Relaxed crystal structures

Bi7MnSb24Se48 (Cm), relaxed in r2SCAN+rVV10:
{"group": "Cm", "cell": {"a": 23.577, "b": 16.045, "c": 14.627, "beta": 125.12}, "sites": [["Bi", "2a", 0, 0, 0], ["Bi", "4b", 0.0003, 0.2547, 0.9996], ["Bi", "4b", 0.3174, 0.3744, 0.9837], ["Bi", "4b", 0.323, 0.1226, 0.984], ["Mn", "2a", 0.5244, 0, 0.0328], ["Sb", "2a", 0.0438, 0, 0.3186], ["Sb", "2a", 0.1282, 0, 0.8465], ["Sb", "2a", 0.367, 0, 0.5543], ["Sb", "2a", 0.5441, 0, 0.3188], ["Sb", "2a", 0.628, 0, 0.8469], ["Sb", "2a", 0.8684, 0, 0.554], ["Sb", "4b", 0.042, 0.2519, 0.3144], ["Sb", "4b", 0.129, 0.2493, 0.8456], ["Sb", "4b", 0.188, 0.3763, 0.1395], ["Sb", "4b", 0.1887, 0.1251, 0.1348], ["Sb", "4b", 0.2698, 0.125, 0.6556], ["Sb", "4b", 0.2721, 0.3754, 0.6587], ["Sb", "4b", 0.3676, 0.2493, 0.5555], ["Sb", "4b", 0.4487, 0.1249, 0.4241], ["Sb", "4b", 0.4499, 0.3744, 0.425], ["Se", "2a", 0.1377, 0, 0.1973], ["Se", "2a", 0.231, 0, 0.5052], ["Se", "2a", 0.2434, 0, 0.0478], ["Se", "2a", 0.342, 0, 0.868], ["Se", "2a", 0.4147, 0, 0.2495], ["Se", "2a", 0.4983, 0, 0.5853], ["Se", "2a", 0.6483, 0, 0.2167], ["Se", "2a", 0.7319, 0, 0.5092], ["Se", "2a", 0.7434, 0, 0.0483], ["Se", "2a", 0.8368, 0, 0.8689], ["Se", "2a", 0.9148, 0, 0.2535], ["Se", "2a", 0.9989, 0, 0.5874], ["Se", "4b", 0.0675, 0.3854, 0.9424], ["Se", "4b", 0.0729, 0.1253, 0.9336], ["Se", "4b", 0.0833, 0.3748, 0.4697], ["Se", "4b", 0.0842, 0.1263, 0.4685], ["Se", "4b", 0.1373, 0.2492, 0.1989], ["Se", "4b", 0.1789, 0.1264, 0.7847], ["Se", "4b", 0.1788, 0.3762, 0.7841], ["Se", "4b", 0.2316, 0.2516, 0.5063], ["Se", "4b", 0.2432, 0.2504, 0.0471], ["Se", "4b", 0.3172, 0.125, 0.3935], ["Se", "4b", 0.3189, 0.3749, 0.393], ["Se", "4b", 0.3369, 0.2498, 0.868], ["Se", "4b", 0.3988, 0.1258, 0.7246], ["Se", "4b", 0.4012, 0.3753, 0.7273], ["Se", "4b", 0.4137, 0.2506, 0.2513], ["Se", "4b", 0.4793, 0.375, 0.1132], ["Se", "4b", 0.4812, 0.1198, 0.1092], ["Se", "4b", 0.4986, 0.2483, 0.586]]}

Bi7VSb24Se48 (Cm), relaxed in r2SCAN+rVV10:
{"group": "Cm", "cell": {"a": 23.683, "b": 16.067, "c": 14.647, "beta": 125.72}, "sites": [["Bi", "2a", 0, 0, 0], ["Bi", "4b", 0.0018, 0.2502, 0.9956], ["Bi", "4b", 0.3206, 0.3744, 0.9923], ["Bi", "4b", 0.3461, 0.1221, 0.013], ["V", "2a", 0.5169, 0, 0.0207], ["Sb", "2a", 0.0411, 0, 0.3163], ["Sb", "2a", 0.1287, 0, 0.8415], ["Sb", "2a", 0.3623, 0, 0.5526], ["Sb", "2a", 0.5434, 0, 0.3219], ["Sb", "2a", 0.628, 0, 0.8434], ["Sb", "2a", 0.8602, 0, 0.5468], ["Sb", "4b", 0.0425, 0.2496, 0.3183], ["Sb", "4b", 0.1291, 0.2462, 0.8429], ["Sb", "4b", 0.1834, 0.3757, 0.137], ["Sb", "4b", 0.1882, 0.1233, 0.1326], ["Sb", "4b", 0.2689, 0.1254, 0.6597], ["Sb", "4b", 0.2711, 0.3758, 0.6629], ["Sb", "4b", 0.3614, 0.2492, 0.5519], ["Sb", "4b", 0.442, 0.3752, 0.4149], ["Sb", "4b", 0.4427, 0.1256, 0.418], ["Se", "2a", 0.1373, 0, 0.1974], ["Se", "2a", 0.2278, 0, 0.5078], ["Se", "2a", 0.2395, 0, 0.0478], ["Se", "2a", 0.3619, 0, 0.8893], ["Se", "2a", 0.411, 0, 0.2352], ["Se", "2a", 0.4923, 0, 0.5756], ["Se", "2a", 0.6348, 0, 0.2036], ["Se", "2a", 0.7265, 0, 0.5106], ["Se", "2a", 0.7404, 0, 0.0474], ["Se", "2a", 0.8357, 0, 0.8733], ["Se", "2a", 0.911, 0, 0.2437], ["Se", "2a", 0.99, 0, 0.5738], ["Se", "4b", 0.0593, 0.3893, 0.94], ["Se", "4b", 0.0696, 0.1258, 0.9313], ["Se", "4b", 0.078, 0.1254, 0.4691], ["Se", "4b", 0.0779, 0.3746, 0.4706], ["Se", "4b", 0.1369, 0.249, 0.1987], ["Se", "4b", 0.1789, 0.3751, 0.7857], ["Se", "4b", 0.1813, 0.1252, 0.7901], ["Se", "4b", 0.2262, 0.2501, 0.5093], ["Se", "4b", 0.2384, 0.2548, 0.0499], ["Se", "4b", 0.3104, 0.3752, 0.3863], ["Se", "4b", 0.3117, 0.1238, 0.3932], ["Se", "4b", 0.3376, 0.2495, 0.8757], ["Se", "4b", 0.3964, 0.1293, 0.7245], ["Se", "4b", 0.3984, 0.377, 0.726], ["Se", "4b", 0.411, 0.249, 0.2367], ["Se", "4b", 0.4805, 0.3758, 0.1152], ["Se", "4b", 0.4902, 0.1208, 0.1169], ["Se", "4b", 0.4908, 0.2476, 0.5765]]}

Bi7TiSb24Se48 (Cm), relaxed in r2SCAN+rVV10:
{"group": "Cm", "cell": {"a": 23.65, "b": 16.067, "c": 14.688, "beta": 125.79}, "sites": [["Bi", "2a", 0, 0, 0], ["Bi", "4b", 0.0009, 0.2513, 0.9977], ["Bi", "4b", 0.3211, 0.3748, 0.9936], ["Bi", "4b", 0.3392, 0.1226, 0.0063], ["Ti", "2a", 0.5149, 0, 0.0167], ["Sb", "2a", 0.0421, 0, 0.3182], ["Sb", "2a", 0.1281, 0, 0.8437], ["Sb", "2a", 0.3637, 0, 0.5547], ["Sb", "2a", 0.5439, 0, 0.3237], ["Sb", "2a", 0.6286, 0, 0.8447], ["Sb", "2a", 0.8632, 0, 0.5524], ["Sb", "4b", 0.0429, 0.2502, 0.3199], ["Sb", "4b", 0.1295, 0.2464, 0.8443], ["Sb", "4b", 0.1853, 0.3764, 0.1401], ["Sb", "4b", 0.1887, 0.1241, 0.1345], ["Sb", "4b", 0.2682, 0.1251, 0.6585], ["Sb", "4b", 0.2706, 0.3756, 0.6622], ["Sb", "4b", 0.3634, 0.2493, 0.5553], ["Sb", "4b", 0.443, 0.3749, 0.4172], ["Sb", "4b", 0.4437, 0.1255, 0.4196], ["Se", "2a", 0.1377, 0, 0.1981], ["Se", "2a", 0.228, 0, 0.5075], ["Se", "2a", 0.2399, 0, 0.0489], ["Se", "2a", 0.3553, 0, 0.8847], ["Se", "2a", 0.4119, 0, 0.2399], ["Se", "2a", 0.4937, 0, 0.5781], ["Se", "2a", 0.6367, 0, 0.2052], ["Se", "2a", 0.728, 0, 0.5112], ["Se", "2a", 0.7415, 0, 0.0484], ["Se", "2a", 0.8357, 0, 0.8741], ["Se", "2a", 0.9118, 0, 0.2442], ["Se", "2a", 0.9924, 0, 0.5759], ["Se", "4b", 0.0614, 0.3884, 0.9411], ["Se", "4b", 0.07, 0.1264, 0.9335], ["Se", "4b", 0.0792, 0.1256, 0.4699], ["Se", "4b", 0.0796, 0.3745, 0.4725], ["Se", "4b", 0.1371, 0.2499, 0.1996], ["Se", "4b", 0.179, 0.3755, 0.7868], ["Se", "4b", 0.1809, 0.1242, 0.7903], ["Se", "4b", 0.2274, 0.2505, 0.5093], ["Se", "4b", 0.2399, 0.2529, 0.0496], ["Se", "4b", 0.3123, 0.3755, 0.3924], ["Se", "4b", 0.3129, 0.1246, 0.3957], ["Se", "4b", 0.3368, 0.2494, 0.8756], ["Se", "4b", 0.3967, 0.1273, 0.7271], ["Se", "4b", 0.399, 0.3757, 0.7301], ["Se", "4b", 0.4117, 0.2487, 0.2402], ["Se", "4b", 0.4809, 0.3752, 0.1153], ["Se", "4b", 0.4871, 0.119, 0.1149], ["Se", "4b", 0.4927, 0.2489, 0.578]]}

Bi7CuSb24Se48 (Cm), relaxed in r2SCAN+rVV10:
{"group": "Cm", "cell": {"a": 23.766, "b": 16.058, "c": 14.527, "beta": 125.31}, "sites": [["Bi", "2a", 0, 0, 0], ["Bi", "4b", 0.005, 0.253, 0.0001], ["Bi", "4b", 0.1809, 0.3752, 0.0109], ["Bi", "4b", 0.1862, 0.1246, 0.0176], ["Cu", "2a", 0.5141, 0, 0.9451], ["Sb", "2a", 0.1365, 0, 0.4511], ["Sb", "2a", 0.3706, 0, 0.1519], ["Sb", "2a", 0.4542, 0, 0.6692], ["Sb", "2a", 0.6354, 0, 0.446], ["Sb", "2a", 0.867, 0, 0.1533], ["Sb", "2a", 0.95, 0, 0.6619], ["Sb", "4b", 0.05, 0.1242, 0.5684], ["Sb", "4b", 0.052, 0.3747, 0.571], ["Sb", "4b", 0.1357, 0.2502, 0.4471], ["Sb", "4b", 0.2277, 0.3746, 0.3381], ["Sb", "4b", 0.2314, 0.1236, 0.3441], ["Sb", "4b", 0.3155, 0.374, 0.8669], ["Sb", "4b", 0.3216, 0.1208, 0.8678], ["Sb", "4b", 0.3719, 0.2472, 0.147], ["Sb", "4b", 0.4566, 0.2495, 0.677], ["Se", "2a", 0.0034, 0, 0.4002], ["Se", "2a", 0.0807, 0, 0.7378], ["Se", "2a", 0.1646, 0, 0.1313], ["Se", "2a", 0.2541, 0, 0.9486], ["Se", "2a", 0.2726, 0, 0.4992], ["Se", "2a", 0.3871, 0, 0.8318], ["Se", "2a", 0.504, 0, 0.4095], ["Se", "2a", 0.5842, 0, 0.7433], ["Se", "2a", 0.6404, 0, 0.1006], ["Se", "2a", 0.7558, 0, 0.9434], ["Se", "2a", 0.7699, 0, 0.4926], ["Se", "2a", 0.8644, 0, 0.8016], ["Se", "4b", 0.0041, 0.251, 0.4061], ["Se", "4b", 0.0211, 0.1252, 0.8869], ["Se", "4b", 0.0215, 0.3668, 0.8732], ["Se", "4b", 0.084, 0.2435, 0.7393], ["Se", "4b", 0.1006, 0.3723, 0.2758], ["Se", "4b", 0.1034, 0.1224, 0.2767], ["Se", "4b", 0.1643, 0.2512, 0.1314], ["Se", "4b", 0.1833, 0.3753, 0.6091], ["Se", "4b", 0.1837, 0.1247, 0.6148], ["Se", "4b", 0.2559, 0.2477, 0.9439], ["Se", "4b", 0.2714, 0.2521, 0.4921], ["Se", "4b", 0.3154, 0.3792, 0.2108], ["Se", "4b", 0.3209, 0.1273, 0.2157], ["Se", "4b", 0.3657, 0.2466, 0.8023], ["Se", "4b", 0.4149, 0.3764, 0.5149], ["Se", "4b", 0.4161, 0.1267, 0.521], ["Se", "4b", 0.4284, 0.1268, 0.0778], ["Se", "4b", 0.4308, 0.3738, 0.0693]]}

Bi7FeSb24Se48 (Cm), relaxed in r2SCAN+rVV10:
{"group": "Cm", "cell": {"a": 23.81, "b": 16.065, "c": 14.566, "beta": 125.66}, "sites": [["Bi", "2a", 0, 0, 0], ["Bi", "4b", 0.0003, 0.2587, 0.9994], ["Bi", "4b", 0.1709, 0.1254, 0.995], ["Bi", "4b", 0.1803, 0.3775, 0.0108], ["Fe", "2a", 0.4594, 0, 0.9458], ["Sb", "2a", 0.1304, 0, 0.4385], ["Sb", "2a", 0.3654, 0, 0.1458], ["Sb", "2a", 0.4527, 0, 0.6707], ["Sb", "2a", 0.6316, 0, 0.4373], ["Sb", "2a", 0.872, 0, 0.1436], ["Sb", "2a", 0.9554, 0, 0.6788], ["Sb", "4b", 0.0495, 0.1262, 0.5711], ["Sb", "4b", 0.0495, 0.3756, 0.5701], ["Sb", "4b", 0.1304, 0.2514, 0.4351], ["Sb", "4b", 0.2253, 0.1251, 0.3323], ["Sb", "4b", 0.2303, 0.3744, 0.3399], ["Sb", "4b", 0.3083, 0.1259, 0.8528], ["Sb", "4b", 0.3108, 0.3748, 0.8573], ["Sb", "4b", 0.3683, 0.2461, 0.1478], ["Sb", "4b", 0.4548, 0.2475, 0.6764], ["Se", "2a", 0.0008, 0, 0.4106], ["Se", "2a", 0.0838, 0, 0.7485], ["Se", "2a", 0.1599, 0, 0.118], ["Se", "2a", 0.254, 0, 0.9381], ["Se", "2a", 0.2656, 0, 0.4825], ["Se", "2a", 0.3462, 0, 0.7701], ["Se", "2a", 0.5011, 0, 0.4086], ["Se", "2a", 0.5818, 0, 0.7447], ["Se", "2a", 0.669, 0, 0.1328], ["Se", "2a", 0.7537, 0, 0.9446], ["Se", "2a", 0.7679, 0, 0.4897], ["Se", "2a", 0.8624, 0, 0.7977], ["Se", "4b", 0.0004, 0.2495, 0.4084], ["Se", "4b", 0.0153, 0.3894, 0.8946], ["Se", "4b", 0.0163, 0.1259, 0.8809], ["Se", "4b", 0.0836, 0.2522, 0.7492], ["Se", "4b", 0.0969, 0.1242, 0.2612], ["Se", "4b", 0.1011, 0.3742, 0.2646], ["Se", "4b", 0.1607, 0.2495, 0.1205], ["Se", "4b", 0.1786, 0.1256, 0.5999], ["Se", "4b", 0.1802, 0.3752, 0.5982], ["Se", "4b", 0.2555, 0.2472, 0.9409], ["Se", "4b", 0.2666, 0.2467, 0.4885], ["Se", "4b", 0.3147, 0.1222, 0.2034], ["Se", "4b", 0.3207, 0.368, 0.2076], ["Se", "4b", 0.3616, 0.2527, 0.7965], ["Se", "4b", 0.4145, 0.3728, 0.5259], ["Se", "4b", 0.4145, 0.1251, 0.5194], ["Se", "4b", 0.4252, 0.3757, 0.0639], ["Se", "4b", 0.4323, 0.1094, 0.0476]]}

Bi7CoSb24Se48 (P1), relaxed in r2SCAN+rVV10:
{"group": "P1", "cell": {"a": 14.412, "b": 14.221, "c": 14.589, "alpha": 60.8, "beta": 117.92, "gamma": 111.95}, "sites": [["Co", "1a", 0.0475, 0.3027, 0.5781], ["Bi", "1a", 0.2245, 0.8962, 0.4982], ["Bi", "1a", 0.5356, 0.85, 0.5091], ["Bi", "1a", 0.719, 0.4135, 0.4806], ["Bi", "1a", 0.2788, 0.5926, 0.5044], ["Bi", "1a", 0.4728, 0.1516, 0.4946], ["Bi", "1a", 0.7924, 0.1069, 0.5106], ["Bi", "1a", 0.984, 0.6316, 0.5019], ["Sb", "1a", 0.894, 0.4784, 0.0625], ["Sb", "1a", 0.3502, 0.7691, 0.9335], ["Sb", "1a", 0.1641, 0.2172, 0.3563], ["Sb", "1a", 0.0942, 0.0419, 0.6478], ["Sb", "1a", 0.5734, 0.8019, 0.8286], ["Sb", "1a", 0.6709, 0.4492, 0.1631], ["Sb", "1a", 0.3936, 0.9772, 0.0589], ["Sb", "1a", 0.851, 0.2706, 0.9352], ["Sb", "1a", 0.6671, 0.7252, 0.3523], ["Sb", "1a", 0.5955, 0.5358, 0.6417], ["Sb", "1a", 0.0736, 0.2982, 0.8359], ["Sb", "1a", 0.1757, 0.9463, 0.1677], ["Sb", "1a", 0.142, 0.7263, 0.0627], ["Sb", "1a", 0.6038, 0.0197, 0.9336], ["Sb", "1a", 0.4066, 0.4714, 0.3576], ["Sb", "1a", 0.3483, 0.2821, 0.6469], ["Sb", "1a", 0.8237, 0.0559, 0.8247], ["Sb", "1a", 0.9234, 0.6967, 0.1688], ["Sb", "1a", 0.6443, 0.2283, 0.0624], ["Sb", "1a", 0.1004, 0.5208, 0.9334], ["Sb", "1a", 0.9185, 0.9693, 0.3554], ["Sb", "1a", 0.845, 0.7879, 0.6412], ["Sb", "1a", 0.321, 0.5495, 0.8275], ["Sb", "1a", 0.4242, 0.1963, 0.1678], ["Se", "1a", 0.7633, 0.6172, 0.0146], ["Se", "1a", 0.4813, 0.6301, 0.9791], ["Se", "1a", 0.1876, 0.2048, 0.728], ["Se", "1a", 0.0921, 0.0392, 0.2954], ["Se", "1a", 0.0233, 0.345, 0.0953], ["Se", "1a", 0.2228, 0.9036, 0.8961], ["Se", "1a", 0.2718, 0.0978, 0.5598], ["Se", "1a", 0.9927, 0.1943, 0.4607], ["Se", "1a", 0.4446, 0.93, 0.7622], ["Se", "1a", 0.7961, 0.3174, 0.2323], ["Se", "1a", 0.3677, 0.0068, 0.3807], ["Se", "1a", 0.8878, 0.2445, 0.6283], ["Se", "1a", 0.2608, 0.116, 0.0174], ["Se", "1a", 0.9829, 0.1326, 0.984], ["Se", "1a", 0.6664, 0.7082, 0.7059], ["Se", "1a", 0.5927, 0.5555, 0.287], ["Se", "1a", 0.5177, 0.8411, 0.0966], ["Se", "1a", 0.7233, 0.4059, 0.9008], ["Se", "1a", 0.7754, 0.6069, 0.5573], ["Se", "1a", 0.4823, 0.6528, 0.4386], ["Se", "1a", 0.9478, 0.432, 0.7604], ["Se", "1a", 0.3018, 0.8161, 0.2333], ["Se", "1a", 0.873, 0.5025, 0.3767], ["Se", "1a", 0.3845, 0.7376, 0.6205], ["Se", "1a", 0.0137, 0.8679, 0.0157], ["Se", "1a", 0.7333, 0.881, 0.9807], ["Se", "1a", 0.4169, 0.4582, 0.7043], ["Se", "1a", 0.3338, 0.2918, 0.2945], ["Se", "1a", 0.2692, 0.5923, 0.0977], ["Se", "1a", 0.4752, 0.1545, 0.898], ["Se", "1a", 0.5269, 0.3537, 0.5545], ["Se", "1a", 0.2366, 0.399, 0.4395], ["Se", "1a", 0.6938, 0.1807, 0.7629], ["Se", "1a", 0.0517, 0.5695, 0.2336], ["Se", "1a", 0.615, 0.2614, 0.3766], ["Se", "1a", 0.1284, 0.4762, 0.6112], ["Se", "1a", 0.5091, 0.3644, 0.0132], ["Se", "1a", 0.2345, 0.3852, 0.9844], ["Se", "1a", 0.9174, 0.9609, 0.7098], ["Se", "1a", 0.8465, 0.8, 0.2968], ["Se", "1a", 0.7733, 0.0954, 0.0961], ["Se", "1a", 0.9706, 0.6545, 0.8998], ["Se", "1a", 0.0251, 0.8573, 0.5614], ["Se", "1a", 0.7333, 0.9092, 0.4415], ["Se", "1a", 0.1944, 0.6806, 0.7561], ["Se", "1a", 0.5488, 0.065, 0.2337], ["Se", "1a", 0.1194, 0.7544, 0.3801], ["Se", "1a", 0.6353, 0.9922, 0.6241]]}

BiSb3Se6 (P21/m), relaxed in r2SCANh:
{"group": "P2_1/m", "cell": {"a": 11.936, "b": 4.045, "c": 12.723, "beta": 105.05}, "sites": [["Bi", "2e", 0.1695, 0.25, 0.4833], ["Sb", "2e", 0.3571, 0.25, 0.9364], ["Sb", "2e", 0.5845, 0.25, 0.6407], ["Sb", "2e", 0.9324, 0.25, 0.1622], ["Se", "2e", 0.131, 0.25, 0.9817], ["Se", "2e", 0.2553, 0.25, 0.297], ["Se", "2e", 0.5845, 0.25, 0.9083], ["Se", "2e", 0.6145, 0.25, 0.4471], ["Se", "2e", 0.7496, 0.25, 0.2323], ["Se", "2e", 0.9781, 0.25, 0.6219]]}
